Relaxed structures from a DFT study of these cases:
- (cyclopentadienyl)tris(dimethylamido)hafnium adsorbed on a full inhibitor layer of pyrrole (bound by pyrrole → C4H4N* + ½ H2; 4.0 per nm²) on bare Cu(111)
- the reaction HfCp(NMe2)3 → C11H22HfN3* + H* (by C-H scission; HfCp(NMe2)3 = (cyclopentadienyl)tris(dimethylamido)hafnium) at a full inhibitor layer of pyrrole (bound by pyrrole → C4H4N* + ½ H2; 4.0 per nm²) on bare Cu(111)
- the reaction HfCp(NMe2)3 → Hf(C5H5)(NMe2)2* + NMe2* (HfCp(NMe2)3 = (cyclopentadienyl)tris(dimethylamido)hafnium) at a full inhibitor layer of pyrrole (bound by pyrrole → C4H4N* + ½ H2; 4.0 per nm²) on bare Cu(111)
- the reaction [C4H4N]* + HfCp(NMe2)3 → NMe2* + [C4H4N]Hf(C5H5)(NMe2)2* (HfCp(NMe2)3 = (cyclopentadienyl)tris(dimethylamido)hafnium) at a full inhibitor layer of pyrrole (bound by pyrrole → C4H4N* + ½ H2; 4.0 per nm²) on bare Cu(111)
- (cyclopentadienyl)tris(dimethylamido)hafnium adsorbed on a full inhibitor layer of pyrrole (bound by pyrrole → C4H4N* + ½ H2; 4.0 per nm²), less one molecule per cell, on bare Cu(111)
- the reaction HfCp(NMe2)3 → C11H22HfN3* + H* (by C-H scission; HfCp(NMe2)3 = (cyclopentadienyl)tris(dimethylamido)hafnium) at a full inhibitor layer of pyrrole (bound by pyrrole → C4H4N* + ½ H2; 4.0 per nm²), less one molecule per cell, on bare Cu(111)
- the reaction [C4H4N]* + HfCp(NMe2)3 → NMe2* + [C4H4N]Hf(C5H5)(NMe2)2* (HfCp(NMe2)3 = (cyclopentadienyl)tris(dimethylamido)hafnium) at a full inhibitor layer of pyrrole (bound by pyrrole → C4H4N* + ½ H2; 4.0 per nm²), less one molecule per cell, on bare Cu(111)
- the reaction HfCp(NMe2)3 → Hf(C5H5)(NMe2)2* + NMe2* (HfCp(NMe2)3 = (cyclopentadienyl)tris(dimethylamido)hafnium) at a full inhibitor layer of pyrrole (bound by pyrrole → C4H4N* + ½ H2; 4.0 per nm²), less one molecule per cell, on bare Cu(111)

They can include metastable forms and reference structures, such as a clean host or a free molecule. Learned potentials proposed many of the starting structures, and made any amorphous part.

A slab (C35Cu108H47HfN9), relaxed in r2SCAN+rVV10 with the first 54 atoms held:
200
Lattice="13.0813 0 0 -6.5407 11.3288 0 0 0 30" pbc="T T F"
Cu 2.907 0 6
Cu 7.267 0 6
Cu 11.628 0 6
Cu 0.727 1.259 6
Cu 5.087 1.259 6
Cu 9.448 1.259 6
Cu -1.454 2.518 6
Cu 2.907 2.518 6
Cu 7.267 2.518 6
Cu 0.727 3.776 6
Cu 5.087 3.776 6
Cu 9.448 3.776 6
Cu -1.454 5.035 6
Cu 2.907 5.035 6
Cu 7.267 5.035 6
Cu -3.634 6.294 6
Cu 0.727 6.294 6
Cu 5.087 6.294 6
Cu -1.454 7.553 6
Cu 2.907 7.553 6
Cu 7.267 7.553 6
Cu -3.634 8.811 6
Cu 0.727 8.811 6
Cu 5.087 8.811 6
Cu -5.814 10.07 6
Cu -1.453 10.07 6
Cu 2.907 10.07 6
Cu 1.454 0 8.056
Cu 5.814 0 8.056
Cu 10.174 0 8.056
Cu -0.727 1.259 8.056
Cu 3.634 1.259 8.056
Cu 7.994 1.259 8.056
Cu 1.454 2.518 8.056
Cu 5.814 2.518 8.056
Cu 10.174 2.518 8.056
Cu -0.727 3.776 8.056
Cu 3.634 3.776 8.056
Cu 7.994 3.776 8.056
Cu -2.907 5.035 8.056
Cu 1.454 5.035 8.056
Cu 5.814 5.035 8.056
Cu -0.727 6.294 8.056
Cu 3.634 6.294 8.056
Cu 7.994 6.294 8.056
Cu -2.907 7.553 8.056
Cu 1.454 7.553 8.056
Cu 5.814 7.553 8.056
Cu -5.087 8.811 8.056
Cu -0.727 8.811 8.056
Cu 3.634 8.811 8.056
Cu -2.907 10.07 8.056
Cu 1.454 10.07 8.056
Cu 5.814 10.07 8.056
Cu 0.017 0.001 10.091
Cu 4.367 0.006 10.14
Cu 2.171 1.228 10.107
Cu 6.532 1.224 10.13
Cu 10.88 1.243 10.084
Cu -0.006 2.471 10.112
Cu 4.37 2.514 10.136
Cu 8.719 2.51 10.114
Cu 2.168 3.747 10.06
Cu 6.509 3.753 10.092
Cu 10.887 3.755 10.089
Cu -0.01 5.044 10.089
Cu 4.348 5.029 10.097
Cu 8.74 5.035 10.136
Cu -2.214 6.291 10.09
Cu 2.143 6.283 10.081
Cu 6.511 6.263 10.084
Cu 0.002 7.534 10.083
Cu 4.373 7.524 10.128
Cu 8.712 7.54 10.094
Cu -2.191 8.814 10.115
Cu 2.188 8.83 10.092
Cu 6.503 8.809 10.085
Cu -4.339 10.034 10.127
Cu -0.02 10.083 10.115
Cu 4.345 10.052 10.093
Cu 2.178 11.302 10.194
Cu 11.654 0.017 12.035
Cu 0.682 3.76 12.048
Cu 2.808 5.006 12.035
Cu -1.43 7.521 12.048
Cu 2.855 7.514 12.033
Cu 7.173 7.525 12.029
Cu 0.737 8.802 12.049
Cu 2.863 2.522 12.089
Cu 7.268 2.527 12.081
Cu 11.612 2.514 12.106
Cu -1.488 5.025 12.058
Cu 7.293 5.012 12.057
Cu 7.261 10.031 12.069
Cu -3.635 11.296 12.144
Cu 5.048 1.323 12.204
Cu 9.467 1.288 12.173
Cu 5.041 3.803 12.211
Cu 9.449 3.782 12.229
Cu 9.41 6.31 12.247
Cu -3.668 8.762 12.231
Cu 5.082 8.809 12.189
Cu -1.477 10.011 12.182
Cu 0.8 11.313 12.24
Cu 0.738 1.229 12.267
Cu 0.693 6.287 12.26
Cu 5.017 6.285 12.259
Cu 2.95 10.037 12.292
N 4.976 5.008 13.803
N -3.74 7.545 13.919
N 4.046 9.484 13.925
N 1.217 1.191 14.148
H 7.089 5.09 14.081
N 0.178 11.296 14.143
H 11.551 2.303 14.2
H 2.866 5.024 14.16
N 0.541 6.278 14.182
C -0.726 10.256 14.249
C 5.974 1.122 14.262
H 3.283 7.516 14.324
H 7.231 7.878 14.274
H 5.148 11.295 14.328
C 4.604 0.835 14.435
H 6.485 2.067 14.403
H -0.314 4.345 14.446
H -1.67 7.244 14.447
H -0.382 9.244 14.42
C -2.035 10.738 14.431
C 10.543 2.603 14.493
H 1.436 3.29 14.497
C 3.945 8.306 14.648
H -5.36 10.431 14.612
H 3.821 1.522 14.73
H -2.441 4.856 14.661
C 3.82 4.913 14.695
C 6.154 4.97 14.65
C 8.217 7.752 14.711
H 1.334 8.179 14.725
H -2.894 10.157 14.73
C 4.901 10.294 14.659
C 10.111 3.93 14.812
C -2.674 7.438 14.802
C 1.489 2.3 14.917
C 0.022 5.25 14.927
C 1.358 0.105 14.974
H 9.567 0.661 15.027
C 9.586 1.74 15.032
C 0.867 7.27 15.07
H 3.792 3.944 15.211
H 6.223 4.012 15.181
H 6.141 5.785 15.391
H 3.844 5.702 15.458
C 8.962 3.791 15.559
N 8.629 2.461 15.707
C 4.693 8.38 15.806
C 5.309 9.651 15.809
H 1.582 9.875 15.926
H 8.382 4.574 16.022
C 8.567 7.781 16.041
C -3.111 7.574 16.099
C 1.776 1.926 16.217
C 1.694 0.512 16.252
C 0.023 5.573 16.269
C 0.567 6.876 16.362
H 4.762 7.62 16.57
H 5.975 10.062 16.551
H 2.885 10.717 16.767
H 7.891 7.94 16.868
H -0.672 9.887 16.926
C 1.92 10.221 16.907
H 1.997 2.596 17.035
H -2.486 7.522 16.977
H -0.326 4.946 17.076
H -4.676 11.193 17.1
H 6.309 4.208 17.174
H 0.727 7.452 17.26
H 2.106 9.344 17.54
N 0.935 11.113 17.519
H -1.11 2 17.634
H 10.676 3.192 17.556
Hf 8.216 1.64 17.693
C -0.283 10.391 17.819
H 5.016 1.995 17.933
C 6.58 3.571 18
C 11.082 2.373 18.162
H -1.058 11.058 18.191
N 10.102 1.316 18.344
C 5.89 2.413 18.412
H -0.101 9.612 18.574
H 4.968 11.11 18.671
H 8.408 4.565 18.804
C 7.682 3.767 18.869
C 10.622 0.23 19.142
H 11.412 2.796 19.123
H 3.332 10.777 19.267
C 6.565 1.887 19.543
C 7.665 2.731 19.833
H 10.924 0.575 20.143
H 6.294 0.996 20.088
H 8.378 2.596 20.632

A slab (C24Cu108H24N6), relaxed in r2SCAN+rVV10 with the first 54 atoms held:
162
Lattice="13.0813 0 0 -6.5407 11.3288 0 0 0 25" pbc="T T F"
Cu 2.907 0 6
Cu 7.267 0 6
Cu 11.628 0 6
Cu 0.727 1.259 6
Cu 5.087 1.259 6
Cu 9.448 1.259 6
Cu -1.454 2.518 6
Cu 2.907 2.518 6
Cu 7.267 2.518 6
Cu 0.727 3.776 6
Cu 5.087 3.776 6
Cu 9.448 3.776 6
Cu -1.454 5.035 6
Cu 2.907 5.035 6
Cu 7.267 5.035 6
Cu -3.634 6.294 6
Cu 0.727 6.294 6
Cu 5.087 6.294 6
Cu -1.454 7.553 6
Cu 2.907 7.553 6
Cu 7.267 7.553 6
Cu -3.634 8.811 6
Cu 0.727 8.811 6
Cu 5.087 8.811 6
Cu -5.814 10.07 6
Cu -1.453 10.07 6
Cu 2.907 10.07 6
Cu 1.454 0 8.056
Cu 5.814 0 8.056
Cu 10.174 0 8.056
Cu -0.727 1.259 8.056
Cu 3.634 1.259 8.056
Cu 7.994 1.259 8.056
Cu 1.454 2.518 8.056
Cu 5.814 2.518 8.056
Cu 10.174 2.518 8.056
Cu -0.727 3.776 8.056
Cu 3.634 3.776 8.056
Cu 7.994 3.776 8.056
Cu -2.907 5.035 8.056
Cu 1.454 5.035 8.056
Cu 5.814 5.035 8.056
Cu -0.727 6.294 8.056
Cu 3.634 6.294 8.056
Cu 7.994 6.294 8.056
Cu -2.907 7.553 8.056
Cu 1.454 7.553 8.056
Cu 5.814 7.553 8.056
Cu -5.087 8.811 8.056
Cu -0.727 8.811 8.056
Cu 3.634 8.811 8.056
Cu -2.907 10.07 8.056
Cu 1.454 10.07 8.056
Cu 5.814 10.07 8.056
Cu 0.013 0.01 10.091
Cu 4.365 0.002 10.139
Cu 2.174 1.227 10.132
Cu 10.878 1.247 10.1
Cu -0.008 2.484 10.114
Cu 4.359 2.495 10.085
Cu 8.723 2.511 10.143
Cu 2.169 3.745 10.072
Cu 6.549 3.728 10.109
Cu 10.886 3.749 10.105
Cu -0.006 5.037 10.106
Cu 4.347 5.027 10.068
Cu 8.723 5.043 10.112
Cu -2.214 6.275 10.094
Cu 2.141 6.268 10.094
Cu 6.526 6.273 10.058
Cu 0 7.523 10.075
Cu 4.358 7.548 10.077
Cu 8.707 7.553 10.085
Cu -2.195 8.798 10.098
Cu 2.183 8.81 10.083
Cu 6.502 8.82 10.088
Cu -4.336 10.051 10.142
Cu -0.016 10.077 10.103
Cu 4.337 10.063 10.097
Cu 6.556 1.248 10.171
Cu 2.156 11.294 10.206
Cu -1.414 7.498 12.047
Cu 2.897 7.464 12.025
Cu 7.169 7.537 12.034
Cu 0.734 8.773 12.034
Cu 2.904 2.535 12.103
Cu 0.719 3.773 12.069
Cu 5.076 3.815 12.097
Cu -1.441 5.024 12.094
Cu 2.904 4.989 12.086
Cu 7.218 5.063 12.071
Cu 5.06 6.268 12.115
Cu -1.48 9.969 12.122
Cu 7.259 10.043 12.08
Cu 5.12 11.322 12.057
Cu 0.737 1.237 12.228
Cu 9.495 1.211 12.164
Cu 5.057 1.359 12.156
Cu 11.623 2.514 12.154
Cu 7.309 2.552 12.248
Cu 9.477 3.899 12.159
Cu 9.407 6.352 12.196
Cu -3.669 8.783 12.227
Cu 5.074 8.805 12.177
Cu 2.9 9.995 12.249
Cu -3.617 11.305 12.219
Cu 0.735 6.265 12.303
Cu 0.695 11.283 12.286
N -3.794 7.544 13.872
N 3.845 9.297 13.894
N 0.986 1.367 14.122
N 8.227 2.604 14.083
H 3.177 7.245 14.13
N -0.304 11.317 14.061
N 0.622 6.547 14.21
H 7.166 7.89 14.187
C -1.164 10.244 14.215
C 5.462 1.118 14.267
C 9.234 1.674 14.29
H 1.4 3.462 14.306
C 8.812 3.839 14.267
H 5.945 2.07 14.433
H 8.198 4.728 14.375
H -1.75 7.169 14.445
C 3.897 8.005 14.418
H 1.285 8.58 14.422
H -0.765 9.253 14.388
H 8.97 0.635 14.453
C -2.473 10.687 14.516
H 4.811 11.106 14.506
C 4.126 0.768 14.552
C 10.45 2.322 14.609
C 10.178 3.706 14.585
C 8.131 7.683 14.639
C 4.674 10.051 14.697
H -5.817 10.671 14.742
C 1.235 2.526 14.822
H -0.106 4.639 14.833
C -2.768 7.321 14.779
H -3.297 10.063 14.831
H 3.35 1.446 14.876
H 11.378 1.864 14.928
H -2.245 4.513 14.874
C 0.836 7.719 14.902
C 0.9 0.362 15.05
C 0.14 5.644 15.127
C 4.728 7.97 15.528
C 5.218 9.275 15.707
C 8.428 7.552 15.975
H 4.913 7.106 16.147
C -3.259 7.318 16.063
C 1.285 2.265 16.178
C 0.503 7.56 16.233
C 1.071 0.873 16.323
C 0.059 6.225 16.377
H 5.885 9.624 16.478
H 7.724 7.62 16.79
H 1.46 2.991 16.957
H -2.673 7.167 16.956
H 0.592 8.31 17.004
H 1.057 0.31 17.244
H -0.269 5.739 17.283

A slab (C35Cu108H47HfN9), relaxed in r2SCAN+rVV10 with the first 54 atoms held:
200
Lattice="13.0813 0 0 -6.5407 11.3288 0 0 0 30" pbc="T T F"
Cu 2.907 0 6
Cu 7.267 0 6
Cu 11.628 0 6
Cu 0.727 1.259 6
Cu 5.087 1.259 6
Cu 9.448 1.259 6
Cu -1.454 2.518 6
Cu 2.907 2.518 6
Cu 7.267 2.518 6
Cu 0.727 3.776 6
Cu 5.087 3.776 6
Cu 9.448 3.776 6
Cu -1.454 5.035 6
Cu 2.907 5.035 6
Cu 7.267 5.035 6
Cu -3.634 6.294 6
Cu 0.727 6.294 6
Cu 5.087 6.294 6
Cu -1.454 7.553 6
Cu 2.907 7.553 6
Cu 7.267 7.553 6
Cu -3.634 8.811 6
Cu 0.727 8.811 6
Cu 5.087 8.811 6
Cu -5.814 10.07 6
Cu -1.453 10.07 6
Cu 2.907 10.07 6
Cu 1.454 0 8.056
Cu 5.814 0 8.056
Cu 10.174 0 8.056
Cu -0.727 1.259 8.056
Cu 3.634 1.259 8.056
Cu 7.994 1.259 8.056
Cu 1.454 2.518 8.056
Cu 5.814 2.518 8.056
Cu 10.174 2.518 8.056
Cu -0.727 3.776 8.056
Cu 3.634 3.776 8.056
Cu 7.994 3.776 8.056
Cu -2.907 5.035 8.056
Cu 1.454 5.035 8.056
Cu 5.814 5.035 8.056
Cu -0.727 6.294 8.056
Cu 3.634 6.294 8.056
Cu 7.994 6.294 8.056
Cu -2.907 7.553 8.056
Cu 1.454 7.553 8.056
Cu 5.814 7.553 8.056
Cu -5.087 8.811 8.056
Cu -0.727 8.811 8.056
Cu 3.634 8.811 8.056
Cu -2.907 10.07 8.056
Cu 1.454 10.07 8.056
Cu 5.814 10.07 8.056
Cu 6.523 6.282 10.043
Cu -0.011 0.019 10.141
Cu 2.17 1.232 10.101
Cu 6.549 1.211 10.077
Cu 10.885 1.242 10.139
Cu 0.005 2.488 10.108
Cu 4.372 2.509 10.146
Cu 8.72 2.5 10.098
Cu 2.188 3.738 10.079
Cu 6.509 3.751 10.093
Cu 10.886 3.76 10.111
Cu -0.006 5.037 10.133
Cu 4.37 4.988 10.098
Cu 8.711 5.03 10.061
Cu -2.181 6.268 10.109
Cu 2.167 6.279 10.114
Cu 0.008 7.521 10.101
Cu 4.345 7.548 10.1
Cu -4.354 7.559 10.084
Cu -2.195 8.801 10.112
Cu 2.173 8.824 10.096
Cu 6.506 8.808 10.078
Cu -4.355 10.041 10.112
Cu 0.016 10.072 10.111
Cu 4.347 10.061 10.142
Cu -2.179 11.313 10.078
Cu 8.71 0.022 10.176
Cu 7.207 2.453 12.035
Cu 7.203 5.049 12.039
Cu 7.242 7.49 12.027
Cu 5.116 1.167 12.094
Cu -1.377 2.54 12.105
Cu 2.931 2.475 12.139
Cu 0.779 3.774 12.071
Cu 9.308 3.854 12.096
Cu 2.944 4.977 12.074
Cu 5.066 6.233 12.073
Cu 9.434 6.294 12.099
Cu -1.461 7.533 12.092
Cu 2.902 7.544 12.111
Cu 0.679 8.781 12.078
Cu -1.437 10.04 12.099
Cu 7.27 10.021 12.057
Cu 2.799 10.067 12.135
Cu -3.575 11.279 12.107
Cu 11.627 0.002 12.176
Cu 9.432 1.349 12.247
Cu -1.468 5.012 12.188
Cu 5.126 8.709 12.193
Cu 0.803 1.225 12.254
Cu 0.737 6.267 12.266
Cu -3.656 8.765 12.265
Cu 5.088 3.721 12.445
N 1.281 1.313 14.142
N 9.839 2.321 14.065
C 3.322 10.514 14.146
N 4.668 10.838 14.072
Cu 6.15 1.929 14.168
C 11.173 2.659 14.193
C 9.139 3.496 14.237
N 0.989 6.401 14.177
N -3.834 8.318 14.15
H 2.997 5.713 14.349
H 7.321 7.384 14.301
C 5.351 9.66 14.253
H 2.589 11.297 14.296
H 11.906 1.878 14.355
H 8.065 3.461 14.377
N 5.235 3.68 14.42
C -1.765 4.049 14.429
C 4.463 8.579 14.427
C 3.148 9.134 14.368
H 6.419 9.675 14.436
H -4.561 10.629 14.448
C 10.008 4.585 14.461
H 6.758 5.143 14.543
H 3.603 2.379 14.735
H 0.792 3.328 14.654
H -0.866 4.573 14.724
H 9.722 5.596 14.729
H 4.715 7.58 14.745
H 2.232 8.633 14.651
H -0.899 7.197 14.788
C 8.194 7.752 14.832
H -2.01 9.186 14.797
C 1.768 0.261 14.895
C 2.132 6.103 14.873
C 1.097 2.355 15.013
C 5.908 4.763 15.117
C 0.1 6.914 15.088
C -2.912 8.68 15.098
C 4.081 3.241 15.205
H 3.324 4.022 15.306
H 5.223 5.606 15.292
H -0.082 9.579 15.343
H 4.818 0.44 15.428
C 5.875 0.404 15.68
C 0.136 10.555 15.748
H 6.276 4.447 16.108
C 1.869 0.633 16.223
H 4.369 2.952 16.227
C 1.981 6.418 16.213
C 8.444 7.754 16.191
C 1.431 1.976 16.3
C 0.672 6.939 16.35
C 6.605 1.401 16.363
C -3.363 8.349 16.362
H 10.519 1.026 16.469
C 1.264 10.884 16.459
H 6.277 2.375 16.698
H 2.103 10.255 16.713
H 4.484 10.676 16.654
N 7.787 0.883 16.823
H 12.155 0.67 17.026
H 9.025 5.116 17.005
H 2.721 6.302 16.991
H 7.788 7.383 16.964
H -4.34 11.325 17.03
C 11.11 0.344 17.105
H -1.706 4.483 17.061
H 1.392 2.608 17.176
H 0.197 7.29 17.254
H -2.843 8.526 17.291
H -1.225 2.951 17.804
N 9.801 3.389 17.946
C -1.89 3.81 17.906
C 8.915 4.536 17.93
H 7.865 4.227 17.994
Hf 9.056 1.572 18.448
N 10.624 0.341 18.482
H -1.614 4.357 18.82
H 9.113 5.222 18.77
H 4.723 9.717 18.938
H 6.36 0.145 19.35
C 4.82 10.749 19.308
H 5.891 10.992 19.31
H 6.374 2.821 19.5
C 7.111 0.746 19.839
C 7.13 2.162 19.902
H 4.461 10.78 20.336
C 8.272 0.267 20.479
C 8.301 2.558 20.593
H 2.021 10.56 20.57
H 8.605 3.572 20.801
C 9.014 1.386 20.937
H 9.961 1.355 21.455

A slab (C35Cu108H47HfN9), relaxed in r2SCAN+rVV10 with the first 54 atoms held:
200
Lattice="13.0813 0 0 -6.5407 11.3288 0 0 0 30" pbc="T T F"
Cu 2.907 0 6
Cu 7.267 0 6
Cu 11.628 0 6
Cu 0.727 1.259 6
Cu 5.087 1.259 6
Cu 9.448 1.259 6
Cu -1.454 2.518 6
Cu 2.907 2.518 6
Cu 7.267 2.518 6
Cu 0.727 3.776 6
Cu 5.087 3.776 6
Cu 9.448 3.776 6
Cu -1.454 5.035 6
Cu 2.907 5.035 6
Cu 7.267 5.035 6
Cu -3.634 6.294 6
Cu 0.727 6.294 6
Cu 5.087 6.294 6
Cu -1.454 7.553 6
Cu 2.907 7.553 6
Cu 7.267 7.553 6
Cu -3.634 8.811 6
Cu 0.727 8.811 6
Cu 5.087 8.811 6
Cu -5.814 10.07 6
Cu -1.453 10.07 6
Cu 2.907 10.07 6
Cu 1.454 0 8.056
Cu 5.814 0 8.056
Cu 10.174 0 8.056
Cu -0.727 1.259 8.056
Cu 3.634 1.259 8.056
Cu 7.994 1.259 8.056
Cu 1.454 2.518 8.056
Cu 5.814 2.518 8.056
Cu 10.174 2.518 8.056
Cu -0.727 3.776 8.056
Cu 3.634 3.776 8.056
Cu 7.994 3.776 8.056
Cu -2.907 5.035 8.056
Cu 1.454 5.035 8.056
Cu 5.814 5.035 8.056
Cu -0.727 6.294 8.056
Cu 3.634 6.294 8.056
Cu 7.994 6.294 8.056
Cu -2.907 7.553 8.056
Cu 1.454 7.553 8.056
Cu 5.814 7.553 8.056
Cu -5.087 8.811 8.056
Cu -0.727 8.811 8.056
Cu 3.634 8.811 8.056
Cu -2.907 10.07 8.056
Cu 1.454 10.07 8.056
Cu 5.814 10.07 8.056
Cu 6.518 6.275 10.049
Cu -0.007 0.013 10.13
Cu 4.368 -0.001 10.057
Cu 2.179 1.243 10.092
Cu 6.544 1.225 10.076
Cu 10.889 1.234 10.146
Cu -0.01 2.49 10.099
Cu 8.719 2.496 10.097
Cu 2.186 3.723 10.09
Cu 6.507 3.754 10.092
Cu 10.882 3.754 10.116
Cu 0.001 5.049 10.108
Cu 4.374 4.991 10.109
Cu 8.719 5.042 10.114
Cu -2.212 6.272 10.112
Cu 2.183 6.275 10.107
Cu 0.019 7.534 10.07
Cu 4.312 7.538 10.132
Cu 8.715 7.537 10.099
Cu -2.201 8.785 10.077
Cu 2.197 8.818 10.113
Cu 6.511 8.807 10.057
Cu -4.362 10.023 10.088
Cu 0.01 10.09 10.076
Cu 4.35 10.078 10.111
Cu 8.707 0.01 10.224
Cu 4.346 2.524 10.212
Cu 7.213 2.48 12.021
Cu 0.734 3.801 12.05
Cu -1.398 7.537 12.042
Cu 7.188 7.515 12.027
Cu 0.701 8.874 12.008
Cu -1.473 10.017 12.035
Cu -3.588 11.222 12.036
Cu 5.104 1.168 12.093
Cu -1.381 2.554 12.131
Cu 9.342 3.85 12.132
Cu 2.945 4.924 12.057
Cu -1.451 5.045 12.129
Cu 7.195 5.047 12.053
Cu 5.047 6.252 12.103
Cu 5.093 8.743 12.113
Cu 7.287 10.007 12.059
Cu 0.78 1.222 12.195
Cu 9.467 1.323 12.222
Cu 0.744 6.27 12.209
Cu -3.643 8.756 12.239
Cu 2.925 10.022 12.182
Cu 5.137 11.303 12.181
Cu 2.904 2.411 12.294
Cu 9.423 6.315 12.26
Cu 2.872 7.522 12.259
Cu 5.07 3.708 12.512
H 0.526 10.996 13.639
N 1.819 1.739 13.939
N 1.753 6.971 13.903
N -3.713 7.563 13.941
N 9.913 2.21 13.992
N 4.861 10.694 14.025
Cu 6.173 1.951 14.2
H 2.731 10.86 14.185
H 11.977 1.768 14.339
C 11.231 2.55 14.263
C 9.173 3.33 14.312
H 6.972 5.079 14.338
H 7.253 7.572 14.328
H 0.337 8.549 14.272
C 3.588 10.204 14.312
H -4.014 11.069 14.338
H 8.094 3.262 14.351
H 1.033 3.677 14.396
H 3.038 5.331 14.362
H -1.618 7.584 14.413
N 5.389 3.676 14.517
C 6.678 0.026 14.588
H 6.798 10.078 14.631
C 2.082 0.64 14.75
C 2.285 6.011 14.74
C 0.856 7.688 14.676
C 5.735 9.892 14.686
C 1.276 2.695 14.777
C -1.783 3.857 14.792
C 9.989 4.348 14.828
C 8.247 7.628 14.753
C -2.626 7.663 14.793
H -1.864 10.334 14.806
C 6.162 4.805 15.024
H 5.524 5.694 15.139
H 3.787 2.466 15.195
H -0.9 4.363 15.156
H 9.656 5.304 15.205
C 3.693 9.13 15.214
C -1.053 10.89 15.251
C 5.055 8.929 15.44
H 8.434 1.08 15.528
C 4.389 3.309 15.529
C 7.428 0.69 15.589
H 2.871 8.58 15.644
H 3.715 4.14 15.76
C 1.696 0.896 16.045
H 6.614 4.583 16.004
C 1.73 6.102 15.999
C 0.807 7.177 15.955
C 1.18 2.217 16.063
C -4.466 7.769 16.072
C -3.047 7.791 16.097
H 5.503 8.177 16.073
H 10.926 1.375 16.471
H 4.885 3.025 16.469
C -0.951 11.268 16.563
N 6.776 0.611 16.795
H 1.952 5.468 16.843
H 0.185 7.539 16.76
H 1.77 0.207 16.873
H 0.788 2.755 16.914
H 7.946 7.847 16.916
H -2.411 7.876 16.965
H 3.646 11.214 17.04
C 10.59 0.846 17.369
H -1.669 11.13 17.358
H 10.391 3.512 17.562
H 7.214 3.19 17.889
H 2.397 9.253 17.941
H 11.478 0.65 17.988
N 9.599 1.633 18.094
C 10.145 2.927 18.458
H -0.221 9.314 18.488
Hf 7.866 0.776 18.664
H 5.674 3.558 18.665
C 1.946 9.701 18.816
C 6.732 3.344 18.864
H 11.069 2.813 19.042
H 9.436 3.497 19.059
C 0.559 9.732 19.106
H 7.187 4.24 19.308
N 6.889 2.176 19.723
C 2.625 10.369 19.862
H 3.691 10.525 19.927
C 0.379 10.421 20.323
H -0.567 10.625 20.801
C 1.657 10.827 20.787
H 5.186 2.567 20.899
C 6.263 2.379 21.005
H 6.693 3.248 21.523
H 6.397 1.508 21.643
H 8.401 0.058 21.687
